Relaxed surfaces of AlAsGe8 (R3m)

Miller indices refer to the conventional cell with roughly a = 4.0 Å, c = 49.1 Å. A slab's termination, or an adsorbate's site, needn't be the most stable one. Unless it was free, the lattice is the bulk crystal's, which may come from another functional.

A (11-26) slab (6 Al, 6 As and 48 Ge atoms), relaxed in r2SCAN+rVV10 with the first 22 atoms held:
60
Lattice="6.9312 0 0 2.3104 16.8653 0 0 0 25.3913" pbc="T T F"
Ge 4.621 2.743 10.656
Ge 2.31 3.526 10.847
Ge 8.086 12.72 11.033
Ge 5.776 13.527 11.231
Ge 2.31 5.906 11.429
Ge 6.931 6.699 11.622
Al 5.776 15.933 11.818
As 3.466 16.759 12.02
Ge 6.931 9.079 12.204
Ge 4.621 9.868 12.397
Ge 1.155 2.269 12.6
Ge 5.776 3.051 12.791
Ge 4.621 12.245 12.977
Ge 2.31 13.052 13.174
Ge 5.776 5.431 13.373
Ge 3.466 6.224 13.566
Al 2.31 15.458 13.762
As 6.931 16.284 13.964
Ge 3.466 8.604 14.148
Ge 8.086 9.393 14.34
Ge 4.621 1.794 14.544
Ge 2.31 2.576 14.735
Ge 3.1 4.231 7.144
Ge 8.055 12.67 7.17
Ge 6.952 7.632 7.418
As 1.078 0.8 7.845
Ge 6.302 14.261 7.78
Ge 2.109 6.339 7.934
Ge 7.155 10.276 8.115
Al 5.497 16.604 8.291
Ge 1.193 3.224 8.625
Ge 5.568 4.007 8.706
Ge 4.979 10.846 8.977
Ge 4.5 13.206 9.066
Ge 2.112 13.989 9.196
Ge 5.925 6.373 9.405
Ge 3.589 7.15 9.678
Al 2.394 16.45 9.752
As 4.685 0.371 10.089
Ge 3.419 9.508 10.268
Ge 8.037 10.367 10.444
Ge 8.101 11.743 14.886
Ge 5.832 12.696 15.093
Ge 2.366 4.946 15.36
Ge 6.977 5.785 15.579
Al 5.757 15.069 15.817
As 3.398 15.774 15.943
Ge 7.092 8.205 16.195
Ge 4.733 8.934 16.296
Ge 4.323 11.317 16.374
Ge 1.398 1.312 16.724
Ge 5.752 2.01 16.798
Ge 5.371 4.47 16.861
Ge 2.105 11.792 17.221
Al 8.708 14.395 17.218
Ge 3.003 7.769 17.522
Ge 3.169 5.223 17.759
As 6.644 15.314 18.068
Ge 8.195 9.373 18.219
Ge 3.908 0.958 18.294

A (20-25) slab (6 Al, 6 As and 48 Ge atoms), relaxed in r2SCAN+rVV10 with the first 30 atoms held:
60
Lattice="4.0018 0 0 -2.0009 33.2725 0 0 0 23.7431" pbc="T T F"
Ge 2.001 22.406 9.949
Al 0 2.424 9.952
Ge 2.001 9.076 9.952
Ge 0 15.703 9.957
Ge 0 29.029 9.954
Ge 2.001 6.663 10.378
Ge 0 13.293 10.382
As 2.001 19.998 10.373
Ge 0 26.616 10.379
Ge 2.001 33.257 10.382
Ge 0 6.07 11.655
Ge 2.001 12.693 11.661
Al 0 19.361 11.658
Ge 2.001 26.013 11.659
Ge 0 32.64 11.664
As 0 3.663 12.08
Ge 2.001 10.281 12.086
Ge 0 16.922 12.088
Ge 2.001 23.6 12.084
Ge 0 30.23 12.088
Al 2.001 3.026 13.365
Ge 0 9.677 13.365
Ge 2.001 16.304 13.37
Ge 0 23.007 13.362
Ge 2.001 29.63 13.367
Ge 2.001 0.586 13.795
Ge 0 7.264 13.791
Ge 2.001 13.894 13.795
As 0 20.6 13.786
Ge 2.001 27.218 13.792
As 0.001 21.2 6.832
Ge 1.995 26.796 7.194
Ge 0.228 6.975 7.905
Ge 2.076 13.543 7.938
Al 2.002 20.345 7.936
Ge 1.901 0.062 8.118
Ge 2.218 5.513 8.062
Ge 0.072 12.109 8.092
Ge -0.005 25.574 8.12
Ge 1.913 31.878 8.132
As 2.004 2.691 8.449
Ge 2.005 16.031 8.454
Ge 0.009 9.516 8.588
Ge 0 23.017 8.593
Ge 1.997 29.276 8.561
Al 2.001 20.136 15.136
Ge 2 33.242 15.147
Ge 0.004 13.664 15.187
Ge 0 26.88 15.171
Ge 2.008 7.044 15.278
Ge 0.099 11.09 15.645
Ge 2.01 17.513 15.6
Ge -0.002 24.235 15.639
Ge 1.996 30.71 15.608
As 2.002 3.834 15.738
Ge 2.111 9.651 15.702
Al 0.001 2.396 15.923
Ge 2 22.811 16.016
Ge 0.008 16.234 16.409
Ge -0.003 29.453 16.508

A (20-25) slab (6 Al, 6 As and 48 Ge atoms), relaxed in r2SCAN+rVV10 with the first 30 atoms held:
60
Lattice="4.0018 0 0 -2.0009 33.2725 0 0 0 23.7431" pbc="T T F"
Ge 2.001 22.406 9.949
Al 0 2.424 9.952
Ge 2.001 9.076 9.952
Ge 0 15.703 9.957
Ge 0 29.029 9.954
Ge 2.001 6.663 10.378
Ge 0 13.293 10.382
As 2.001 19.998 10.373
Ge 0 26.616 10.379
Ge 2.001 33.257 10.382
Ge 0 6.07 11.655
Ge 2.001 12.693 11.661
Al 0 19.361 11.658
Ge 2.001 26.013 11.659
Ge 0 32.64 11.664
As 0 3.663 12.08
Ge 2.001 10.281 12.086
Ge 0 16.922 12.088
Ge 2.001 23.6 12.084
Ge 0 30.23 12.088
Al 2.001 3.026 13.365
Ge 0 9.677 13.365
Ge 2.001 16.304 13.37
Ge 0 23.007 13.362
Ge 2.001 29.63 13.367
Ge 2.001 0.586 13.795
Ge 0 7.264 13.791
Ge 2.001 13.894 13.795
As 0 20.6 13.786
Ge 2.001 27.218 13.792
As 0 21.22 6.819
Ge 2.001 26.801 7.139
Ge -0.004 7.002 7.696
Al 2.001 20.389 7.936
Ge 2.001 13.47 7.958
Ge 2.005 0.069 8.121
Ge 1.997 5.574 8.055
Ge 0 12.043 8.118
Ge 0 25.596 8.117
Ge 2.004 31.879 8.136
As 2.001 2.665 8.442
Ge 2.001 15.974 8.439
Ge 0 9.497 8.6
Ge 0 23.034 8.59
Ge 2.001 29.264 8.552
Ge 0 13.635 15.179
Al 2.001 20.193 15.155
Ge 0 26.875 15.173
Ge 2.001 33.236 15.155
Ge 2.001 7.022 15.299
Ge 2.001 17.536 15.59
Ge 0 24.225 15.632
Ge 2.001 30.705 15.607
As 2.001 3.825 15.739
Ge 1.999 9.63 15.709
Ge -0.001 11.067 15.658
Al 0 2.387 15.928
Ge 2.001 22.817 16.057
Ge 0 16.222 16.337
Ge 0 29.443 16.515

A (1 0 -1 10) slab (4 Al, 4 As and 32 Ge atoms), relaxed in r2SCAN+rVV10 with the first 20 atoms held:
40
Lattice="4.0018 0 0 0 20.0468 0 0 0 23.8689" pbc="T T F"
Ge 2.001 2.034 9.808
Ge 2.001 6.035 9.814
Ge 2.001 10.033 9.822
Ge 2.001 14.043 9.821
As 2.001 18.094 9.792
Ge 0 2.042 11.216
Ge 0 6.034 11.228
Ge 0 10.034 11.234
Ge 0 14.03 11.244
Al 0 18.064 11.226
As 0 0.044 12.625
Ge 0 4.031 12.64
Ge 0 8.032 12.646
Ge 0 12.03 12.654
Ge 0 16.04 12.654
Ge 2.001 4.039 14.048
Al 2.001 0.015 14.059
Ge 2.001 8.031 14.061
Ge 2.001 12.032 14.067
Ge 2.001 16.027 14.077
Ge 0 4.445 6.833
As 0 15.59 6.885
Ge 0 19.013 7.303
Ge 0 13.16 7.422
Ge 0 6.843 7.531
Ge 2.001 0.074 8.309
Ge 2.001 4.077 8.336
Ge 2.001 8.039 8.284
Ge 2.001 12.067 8.326
Al 2.001 15.996 8.314
Ge 2.001 10.049 15.529
Ge 2.001 18.044 15.491
As 2.001 2.062 15.578
Ge 2.001 6.004 15.571
Ge 2.001 14.026 15.593
Al 0 0.811 16.233
Ge 0 12.815 16.391
Ge 0 7.141 16.517
Ge 0 18.465 16.904
Ge 0 10.264 17.061
